Relaxed surfaces of LiCoB4 (Pbam)

Miller indices refer to the conventional cell with roughly a = 5.7 Å, b = 11.1 Å, c = 3.0 Å. A slab's termination, or an adsorbate's site, needn't be the most stable one. Unless it was free, the lattice is the bulk crystal's, which may come from another functional.

A (211) slab (96 B, 24 Co and 24 Li atoms), relaxed in r2SCAN:
144
Lattice="8.3758 0 0 2.2432 11.3025 0 0 0 25.3802" pbc="T T F"
B 0.516 0.184 7.227
B 7.586 5.729 7.217
B 3.825 5.609 7.306
Co 5.775 6.232 7.315
B 7.336 7.378 7.257
Co 2.579 0.504 7.392
B 4.085 1.601 7.417
B 3.546 10.122 7.433
B 6.566 11.158 7.353
Li 6.743 1.224 7.503
Li 1.454 6.844 7.452
B 3.15 8.579 7.468
B 8.434 3.107 7.686
B 4.635 4.309 7.702
B 0.732 1.657 7.83
Li 2.444 3.38 7.809
B 3.824 7.153 7.767
Li 5.64 8.983 7.756
B 8.673 4.719 7.871
B 8.183 8.602 7.93
Co 9.971 9.755 7.917
B 7.818 10.294 7.914
B 5.063 2.73 8.043
Co 6.728 4.075 7.966
B 4.462 10.737 9.046
B 1.925 1.283 9.143
B 1.357 5.122 9.144
B 5.384 5.289 9.089
B 5.067 7.021 9.073
B 8.74 10.989 9.185
Co 0.243 0.091 9.347
Co 3.36 5.722 9.296
B 9.327 8.197 9.273
B 6.173 2.603 9.393
Li 7.626 6.438 9.546
Li 4.446 0.853 9.62
B 1.625 6.749 9.83
Li 3.387 8.586 9.941
Co 7.577 9.303 9.885
B 6.873 1.178 9.951
Li 8.573 2.885 10.009
Co 4.421 3.646 9.957
B 2.295 4.03 10.043
B 6.428 4.239 10.023
B 9.66 9.729 9.959
B 5.813 8.143 10.097
B 5.466 9.862 10.053
B 2.675 2.373 10.173
B 8.078 0.839 11.215
B 7.449 4.745 11.238
B 3.218 4.936 11.218
B 2.844 6.604 11.157
B 2.259 10.397 11.203
B 6.453 10.577 11.247
Co 1.11 5.332 11.274
B 7.042 7.8 11.344
Co 8.577 10.986 11.328
B 3.89 2.235 11.449
Li 2.105 0.406 11.492
Li 5.33 6.077 11.476
Li 9.52 8.196 11.849
Li 6.308 2.534 11.872
B 7.768 6.367 11.88
B 4.612 0.791 11.97
Co 2.17 3.262 12.032
Co 5.319 8.908 11.989
B 7.402 9.328 12.006
B 8.43 3.652 12.123
B 4.202 3.861 12.085
B 0.422 1.997 12.225
B 3.574 7.76 12.166
B 3.277 9.504 12.172
B 5.851 0.455 13.214
B 9.003 6.218 13.155
B 8.392 10.013 13.208
B 5.223 4.354 13.296
B 0.995 4.563 13.258
Co 7.255 4.952 13.348
B 4.813 7.424 13.41
B 4.266 10.19 13.374
Co 6.349 10.61 13.391
Li 8.28 0.019 13.532
B 1.657 1.848 13.5
Li 3.118 5.681 13.509
Li 4.095 2.138 13.905
B 5.535 5.979 13.932
Li 7.32 7.809 13.888
B 2.383 0.415 14.036
Co 8.315 2.883 14.107
B 1.976 3.47 14.142
Co 3.091 8.531 14.053
B 5.215 8.941 14.133
B 6.581 1.61 14.223
B 6.207 3.279 14.162
B 9.723 7.376 14.165
B 9.409 9.121 14.177
B 6.75 5.842 15.207
B 3.612 0.072 15.283
B 7.13 4.185 15.337
B 6.202 9.655 15.327
B 2.997 3.976 15.357
Co 5.005 4.569 15.423
Li 9.228 5.33 15.372
B 2.552 7.037 15.429
B 2.009 9.789 15.421
Li 8.281 10.932 15.439
Co 4.091 10.215 15.495
B 7.8 1.466 15.551
Li 1.799 1.777 15.834
Li 4.979 7.361 15.76
B 3.252 5.612 15.987
Co 9.182 8.124 16.033
B 0.098 0.018 16.107
Co 6.065 2.493 16.084
B 8.069 3.093 16.236
B 7.5 6.932 16.237
B 2.928 8.528 16.195
B 4.358 1.193 16.307
B 4.041 2.926 16.291
B 7.206 8.78 16.334
B 4.362 5.485 17.337
Co 2.697 4.14 17.415
B 0.752 3.496 17.509
B 3.851 9.223 17.466
Co 10.073 9.762 17.463
B 3.485 10.916 17.451
B 5.601 1.061 17.614
Li 6.981 4.835 17.572
B 8.694 6.558 17.55
Li 6.028 10.534 17.624
B 4.79 3.905 17.679
B 9.367 5.108 17.694
Li 7.971 1.371 17.928
Li 2.682 6.991 17.877
B 8.123 9.395 17.947
B 8.519 10.938 17.912
B 5.34 6.614 17.964
Co 6.846 7.71 17.988
B 5.102 8.359 18.027
B 2.089 0.836 18.123
Co 3.65 1.983 18.065
B 5.6 2.606 18.074
B 1.839 2.486 18.163
B 8.91 8.031 18.153

A (021) slab (64 B, 16 Co and 16 Li atoms), relaxed in r2SCAN:
96
Lattice="5.7076 0 0 0 12.6871 0 0 0 25.335" pbc="T T F"
B 3.586 9.904 7.128
B 0.707 8.477 7.459
B 4.991 9.208 7.475
B 2.169 9.224 7.556
Li 3.559 0.259 7.978
Li 5.012 6.636 7.957
Co 0.716 1.055 8.26
Co 2.024 7.33 8.336
B 4.464 10.746 8.281
B 2.725 10.772 8.281
B 0.078 4.385 8.677
B 4.121 4.365 8.707
B 5.576 11.903 8.807
B 2.956 5.481 8.945
B 1.628 11.947 8.859
B 1.216 5.535 8.965
Co 3.597 9.002 9.142
Co 5.036 2.762 9.337
Li 0.708 9.746 9.533
B 5.036 0.657 9.62
Li 2.113 3.395 9.574
B 2.133 0.738 9.722
B 3.546 6.924 9.728
B 0.717 7.085 9.845
B 3.573 1.458 10.057
B 4.955 7.759 10.201
B 0.741 1.583 10.29
B 2.199 7.92 10.289
Li 3.568 11.539 10.517
Li 5.019 5.312 10.777
Co 0.756 12.221 10.781
Co 2.083 5.895 10.918
B 3.992 2.949 11.047
B 4.51 9.258 11.016
B 0.23 3.017 11.11
B 2.715 9.351 11.051
B 5.567 10.43 11.615
B 1.642 10.518 11.65
Co 4.938 1.266 11.668
B 2.993 4.102 11.739
B 1.215 4.194 11.794
Co 3.602 7.546 11.826
Li 2.165 1.854 12.14
Li 0.71 8.227 12.183
B 5.032 11.879 12.333
B 2.1 12.051 12.42
B 3.507 5.527 12.495
B 0.747 5.719 12.583
B 0.654 0.172 12.843
B 3.601 12.668 12.755
B 4.954 6.335 12.919
B 2.178 6.507 13.005
Li 5.019 3.845 13.199
Li 3.564 10.159 13.156
B 4.069 1.506 13.545
Co 0.748 10.84 13.512
B 0.14 1.597 13.6
Co 2.084 4.434 13.671
B 4.495 7.868 13.689
B 2.713 7.956 13.723
B 3.084 2.683 14.228
B 1.138 2.75 14.291
B 5.569 9.035 14.288
B 1.656 9.129 14.323
Co 4.937 12.492 14.42
Li 2.165 0.387 14.562
Co 3.61 6.166 14.557
Li 0.713 6.847 14.821
B 3.595 4.116 15.048
B 5.053 10.466 15.05
B 2.101 10.627 15.138
B 0.72 4.242 15.282
B 3.571 11.301 15.494
B 4.987 4.962 15.616
B 0.692 11.463 15.61
B 2.183 5.042 15.719
Li 4.967 2.305 15.765
Li 3.562 8.64 15.805
Co 2.182 2.938 16.001
Co 0.743 9.385 16.197
B 0.102 0.219 16.393
B 4.07 0.165 16.373
B 4.482 6.44 16.48
B 2.722 6.483 16.532
B 1.267 1.335 16.632
B 2.932 1.315 16.662
Co 4.878 11.056 17.003
Co 3.57 4.644 17.078
B 1.611 7.64 17.058
B 5.579 7.615 17.059
Li 0.705 5.441 17.361
Li 2.159 11.75 17.382
B 5.023 9.163 17.783
B 2.137 9.179 17.864
B 3.561 9.91 17.88
B 0.732 8.483 18.211

A (101) slab (64 B, 16 Co and 16 Li atoms), relaxed in r2SCAN:
96
Lattice="6.4785 0 0 0 11.1079 0 0 0 24.653" pbc="T T F"
B 5.089 4.575 7.293
Co 0.306 10.229 7.352
B 3.111 2.085 7.459
Li 0.245 7.258 7.468
B 3.516 0.46 7.576
B 4.15 3.293 7.583
B 4.675 6.081 7.705
B 4.389 7.66 7.91
B 4.841 10.689 7.901
Li 1.68 3.843 8.041
Co 1.734 0.96 8.109
B 5.276 9.023 8.164
B 5.75 3.524 8.407
B 6.148 0.603 8.547
B 6.073 5.219 8.499
Co 2.959 6.529 8.706
Li 2.935 9.422 8.675
B 0.17 2.197 8.853
B 0.394 8.922 9.002
B 0.959 5.914 9.218
Co 4.207 4.611 9.33
B 0.854 10.543 9.285
Li 4.295 1.775 9.493
B 1.347 7.624 9.489
B 1.744 2.138 9.768
B 2.202 5.003 9.947
Co 5.389 10.179 9.938
B 2.154 0.316 9.985
Li 5.471 7.21 10.072
B 2.725 3.4 10.278
B 2.942 7.749 10.363
Co 0.255 0.981 10.62
B 3.411 6.093 10.627
Li 0.191 3.903 10.693
B 3.487 10.764 10.689
B 3.894 9.049 10.891
B 4.289 3.505 11.132
B 4.681 5.213 11.328
Co 1.427 6.508 11.272
Li 1.477 9.406 11.322
B 4.77 0.564 11.353
B 5.231 2.181 11.628
B 5.484 8.951 11.708
Li 2.751 1.708 12.004
Co 2.764 4.616 12.01
B 6.008 5.916 12.039
B 5.965 10.567 11.95
B 6.419 7.635 12.224
B 0.348 2.081 12.429
B 0.759 0.362 12.613
Li 4.016 7.262 12.649
Co 4.003 10.17 12.643
B 0.802 5.013 12.703
B 1.283 3.397 12.945
B 1.536 7.735 13.025
Li 5.289 3.852 13.331
B 1.997 6.117 13.3
B 2.086 10.767 13.325
Co 5.34 0.954 13.381
B 2.478 9.059 13.521
B 2.873 3.495 13.762
B 3.356 0.54 14.026
B 3.279 5.21 13.964
Co 0.033 6.535 14.033
Li 0.097 9.456 13.96
B 3.825 2.195 14.29
B 4.042 8.954 14.375
Li 1.296 1.657 14.58
Co 1.377 4.625 14.715
B 4.613 5.87 14.668
B 4.565 10.557 14.706
B 5.023 7.692 14.886
B 5.42 2.07 15.164
Li 2.471 7.33 15.159
Co 2.56 10.165 15.323
B 5.809 0.36 15.435
B 5.913 4.989 15.368
B 6.373 3.368 15.651
B 0.118 7.751 15.8
Co 3.808 0.974 15.947
Li 3.832 3.868 15.978
B 0.619 6.157 16.106
B 1.016 9.078 16.247
B 0.695 10.773 16.153
B 1.491 3.469 16.489
Co 5.033 6.514 16.544
Li 5.087 9.397 16.612
B 2.379 2.106 16.744
B 1.926 5.135 16.753
B 2.092 0.528 16.948
B 3.251 6.014 17.076
B 2.616 8.847 17.068
Li 0.044 1.703 17.186
B 3.656 7.639 17.192
Co 6.461 4.674 17.3
B 1.678 10.129 17.36

A (041) slab (96 B, 24 Co and 24 Li atoms), relaxed in r2SCAN:
144
Lattice="5.7076 0 0 0 16.5436 0 0 0 25.3963" pbc="T T F"
B 5.112 4.506 7.149
B 3.45 12.778 7.149
Li 3.627 2.533 7.328
Li 4.935 10.805 7.328
B 2.787 0.112 7.388
B 4.449 0.06 7.39
B 4.113 8.332 7.39
B 0.067 8.384 7.388
Co 5.029 6.604 7.496
Co 3.533 14.876 7.497
B 2.172 4.441 7.661
B 3.657 4.975 7.654
B 0.682 12.713 7.661
B 4.905 13.247 7.653
Co 0.73 3.069 7.826
B 0.731 5.138 7.848
Li 2.117 7.111 7.761
Co 2.124 11.34 7.825
B 2.123 13.41 7.848
Li 0.738 15.383 7.761
B 5.606 1.081 7.914
B 2.956 9.352 7.914
B 1.644 1.156 7.973
B 1.21 9.428 7.972
B 5.03 2.204 9.146
B 3.94 6.193 9.071
B 3.531 10.476 9.146
B 4.622 14.465 9.071
B 0.273 6.254 9.167
B 2.581 14.526 9.167
B 2.131 2.359 9.271
Co 4.983 4.442 9.273
B 0.723 10.63 9.271
Co 3.579 12.714 9.273
Li 3.511 0.37 9.596
Li 5.051 8.642 9.596
B 3.612 2.841 9.843
B 4.95 11.113 9.842
Co 0.772 0.833 9.907
Co 2.082 9.105 9.907
B 0.664 2.964 9.974
Li 2.101 4.857 10.03
B 2.19 11.236 9.974
Li 0.753 13.129 10.03
B 2.972 7.104 10.078
B 5.589 15.376 10.078
B 1.227 7.182 10.178
B 1.627 15.454 10.178
B 4.064 3.992 11.118
B 4.498 12.264 11.118
B 0.154 4.044 11.206
B 3.516 8.21 11.232
B 2.699 12.316 11.205
B 5.045 16.482 11.232
Co 4.96 2.092 11.301
Co 3.602 10.363 11.301
B 2.113 0.07 11.409
B 0.741 8.342 11.409
Li 5.006 6.294 11.481
Li 3.556 14.566 11.481
B 3.606 0.569 11.937
Li 2.155 2.591 11.888
B 4.955 8.841 11.937
Li 0.699 10.863 11.888
Co 2.095 6.818 12.03
Co 0.759 15.09 12.03
B 0.676 0.699 12.061
B 3 4.855 12.146
B 2.178 8.971 12.061
B 5.561 13.127 12.146
B 1.222 4.904 12.221
B 1.631 13.175 12.221
B 4.076 1.741 13.175
B 4.485 10.013 13.175
B 0.147 1.789 13.251
B 3.53 5.946 13.335
B 2.707 10.061 13.25
B 5.032 14.217 13.335
Co 3.613 8.098 13.366
Co 4.949 16.37 13.366
Li 5.009 4.053 13.509
B 0.752 6.075 13.459
Li 3.553 12.325 13.508
B 2.101 14.347 13.459
Li 2.152 0.35 13.916
Li 0.702 8.622 13.916
B 4.966 6.574 13.988
B 3.595 14.846 13.988
Co 2.106 4.553 14.096
Co 0.748 12.825 14.095
B 3.008 2.6 14.191
B 2.191 6.706 14.164
B 5.553 10.872 14.191
B 0.663 14.978 14.164
B 1.21 2.653 14.278
B 1.644 10.924 14.278
B 4.481 7.734 15.218
B 4.081 16.006 15.218
B 2.736 7.812 15.319
B 0.118 16.084 15.319
Li 4.955 1.787 15.366
B 3.518 3.68 15.422
Li 3.606 10.059 15.366
B 5.043 11.952 15.422
Co 3.626 5.811 15.489
Co 4.936 14.083 15.489
B 0.758 3.803 15.554
B 2.096 12.075 15.554
Li 0.657 6.274 15.8
Li 2.197 14.546 15.801
Co 2.129 2.202 16.124
B 4.985 4.286 16.125
Co 0.725 10.474 16.123
B 3.576 12.558 16.125
B 3.127 0.391 16.229
B 5.435 8.663 16.229
B 1.086 0.451 16.325
B 2.176 4.441 16.251
B 1.768 8.723 16.325
B 0.678 12.712 16.25
B 4.498 5.488 17.424
B 4.064 13.76 17.424
B 3.585 1.506 17.549
B 2.752 5.564 17.482
B 4.977 9.778 17.549
B 0.102 13.836 17.482
Co 3.584 3.576 17.571
Li 3.591 7.806 17.635
Co 4.977 11.847 17.571
Li 4.97 16.077 17.635
B 0.803 1.669 17.743
B 5.026 2.203 17.735
B 2.051 9.941 17.743
B 3.535 10.475 17.735
Co 2.175 0.04 17.9
Co 0.679 8.312 17.9
B 5.64 6.533 18.009
B 1.595 6.585 18.006
B 2.921 14.804 18.009
B 1.259 14.856 18.006
Li 0.773 4.111 18.069
Li 2.081 12.384 18.068
B 2.258 2.139 18.248
B 0.596 10.411 18.247

A (111) slab (64 B, 16 Co and 16 Li atoms, net moment 2 μB), relaxed in r2SCAN with the first 37 atoms held:
96
Lattice="6.4785 0 0 1.4501 11.4314 0 0 0 24.9283" pbc="T T F"
B 6.161 3.854 10.459
B 3.647 10.27 10.63
B 1.79 0.552 10.822
Co 2.921 5.126 10.768
Co 4.236 3.116 11.007
B 5.367 7.69 10.953
B 4.96 9.403 11.145
B 0.996 4.388 11.315
Li 2.961 7.947 11.476
Co 1.722 10.674 11.455
B 2.735 1.707 11.625
B 6.936 7.393 11.748
B 2.258 3.334 11.756
B 1.402 5.998 11.931
B 6.222 10.137 12.021
Li 6.711 2.075 12.121
Li 5.475 5.529 12.278
B 7.413 8.898 12.378
B 4.304 1.606 12.467
B 3.449 4.271 12.642
B 5.249 0.211 12.651
B 2.972 5.897 12.774
Co 5.435 8.361 12.944
Li 4.196 11.088 12.923
B 4.711 3.216 13.083
B 2.197 9.633 13.254
Co 1.47 4.488 13.392
B 1.79 11.346 13.446
Co 2.786 2.479 13.631
B 3.917 7.052 13.577
B 3.51 8.765 13.769
B 6.024 3.75 13.939
Li 1.51 7.31 14.1
Co 6.75 10.037 14.078
B 1.285 1.069 14.249
B 0.808 2.696 14.38
B 5.486 6.755 14.372
Li 1.673 6.678 7.276
B 6.114 5.429 7.478
B 5.846 7.022 7.774
Co 1.838 9.637 7.8
Li 5.637 0.963 7.876
B 0.934 4.587 8.045
B 4.96 10.847 8.227
Co 4.38 5.762 8.266
B 6.764 8.313 8.271
B 6.35 10.018 8.399
B 3.203 1.084 8.534
Co 5.653 3.817 8.468
B 2.39 5.02 8.673
Li 4.405 8.586 8.892
Co 3.258 11.284 8.887
B 4.192 2.318 8.993
B 3.639 3.937 9.048
B 1.869 8.016 9.126
B 2.78 6.632 9.314
B 7.669 10.795 9.333
Li 1.633 2.709 9.487
Li 6.935 6.185 9.808
B 2.353 9.527 9.765
B 5.746 2.218 9.852
B 0.213 0.845 10.025
B 4.837 4.87 10.036
B 4.394 6.554 10.153
Co 6.864 9.021 10.292
Li 4.308 0.309 10.473
Li 5.202 1.411 14.57
B 6.44 5.385 14.558
B 4.8 9.459 14.633
Li 3.834 4.914 14.758
B 6.015 8.247 15.025
B 2.874 0.952 15.131
B 1.956 3.622 15.34
B 5.266 11.003 15.293
B 1.493 5.253 15.445
Li 2.681 10.233 15.415
Co 3.997 7.723 15.553
B 3.232 2.58 15.816
Co 6.448 3.861 15.993
B 7.255 8.967 15.954
B 6.865 10.674 16.138
Co 1.34 1.819 16.218
B 2.416 6.433 16.206
B 4.666 3.11 16.466
B 2.106 8.111 16.491
B 5.958 2.082 16.642
Li 6.484 6.643 16.625
Co 5.304 9.405 16.58
B 6.417 0.481 16.713
B 4.941 4.763 16.748
B 4 6.044 16.902
B 1.594 0.223 17.181
Li 3.949 0.806 17.272
B 3.529 8.797 17.442
B 3.101 7.234 17.5
B 3.89 10.355 17.549

A (121) slab (80 B, 20 Co and 20 Li atoms, net moment 1.2 μB), relaxed in r2SCAN:
120
Lattice="6.4785 0 0 2.9001 12.3511 0 0 0 25.8833" pbc="T T F"
Li 4.18 7.351 7.214
Li 6.746 4.749 7.424
B 2.686 5.532 7.64
B 5.59 9.103 7.582
B 5.721 10.761 7.591
B 4.641 3.331 7.72
B 1.868 6.97 7.672
Co 3.867 10.018 7.776
B 5.962 2.401 7.922
B 4.288 4.996 7.933
B 2.108 8.663 7.968
B 7.116 9.74 8.01
B 5.63 12.345 8.113
Co 2.808 3.674 8.189
B 7.143 11.589 8.222
Co 4.322 1.404 8.293
B 0.977 2.71 8.456
Co 6.717 7.711 8.471
B 8.496 10.542 8.512
B 2.23 1.561 8.575
Li 0.28 0.317 8.813
B 5.351 6.094 8.831
B 3.491 8.605 9.139
B 1.301 4.223 9.443
B 4.851 7.701 9.47
B 6.925 5.689 9.553
Li 5.521 10.103 9.651
B 3.24 10.324 9.706
B 3.316 2.338 9.789
Li 2.984 6.271 9.757
Li 5.44 3.75 9.923
Co 8.17 9 10.043
B 4.634 1.366 10.244
Co 2.819 0.416 10.339
B 2.93 3.897 10.318
B 7.37 7.032 10.483
B 6.142 8.247 10.485
Co 1.392 2.462 10.555
B 4.158 11.285 10.758
Co 5.398 6.319 10.964
B 5.989 1.608 11.064
B 0.778 0.494 11.153
B 3.886 4.912 11.354
B 6.664 9.591 11.449
Li 8.148 11.503 11.371
B 2.167 7.524 11.527
B 5.736 11.016 11.567
Li 4.155 8.98 11.656
B 6.42 3.066 11.932
Li 1.474 5.092 11.894
B 3.493 6.571 11.91
B 5.48 4.476 12.071
B 8.247 9.167 12.133
B 2.005 1.219 12.167
Li 4.02 2.553 12.208
B 3.275 0.127 12.43
Co 6.753 7.737 12.451
B 1.544 2.783 12.691
Co 4.21 11.628 12.843
B 4.768 7.077 12.904
Co 6.525 1.267 13.04
B 5.967 5.818 12.979
B 2.713 10.112 13.192
Co 3.982 5.159 13.432
B 4.56 0.417 13.453
Li 6.716 10.342 13.675
B 8.73 11.676 13.717
B 2.488 3.729 13.75
B 5.255 8.419 13.813
B 7.242 6.324 13.974
Li 2.783 7.803 13.989
B 4.315 9.83 13.952
Li 6.581 3.915 14.227
B 5 1.879 14.316
B 4.071 3.304 14.435
B 2.089 5.371 14.356
Li 2.587 1.392 14.512
B 6.849 7.984 14.529
B 0.578 0.05 14.73
B 4.746 11.288 14.82
Co 5.337 6.576 14.92
B 6.577 1.61 15.125
Co 2.865 10.433 15.328
B 4.593 4.648 15.398
B 3.365 5.863 15.401
Co 5.016 0.128 15.544
B 7.806 8.998 15.566
B 6.101 11.529 15.64
Co 2.565 3.895 15.84
Li 5.295 9.145 15.961
Li 7.751 6.624 16.126
B 7.419 10.557 16.094
B 1.017 2.571 16.177
Li 5.214 2.792 16.233
B 3.811 7.206 16.331
B 5.884 5.194 16.413
B 2.956 8.672 16.44
B 7.244 4.291 16.744
Li 1.076 0.227 17.071
B 5.384 6.801 17.052
B 8.506 11.334 17.309
B 2.239 2.353 17.372
Co 4.018 5.184 17.412
B 3.28 10.185 17.427
Co 6.413 11.491 17.59
B 3.592 1.306 17.662
Co 7.927 9.221 17.694
B 5.105 0.55 17.77
B 3.619 3.155 17.873
B 2.148 4.233 17.915
B 6.447 7.899 17.951
B 4.773 10.494 17.962
Co 6.868 2.877 18.107
B 2.389 5.925 18.211
B 8.05 7.364 18.243
B 6.094 9.564 18.163
B 5.015 2.135 18.292
B 5.145 3.792 18.301
Li 3.989 8.146 18.459
Li 6.555 5.545 18.669
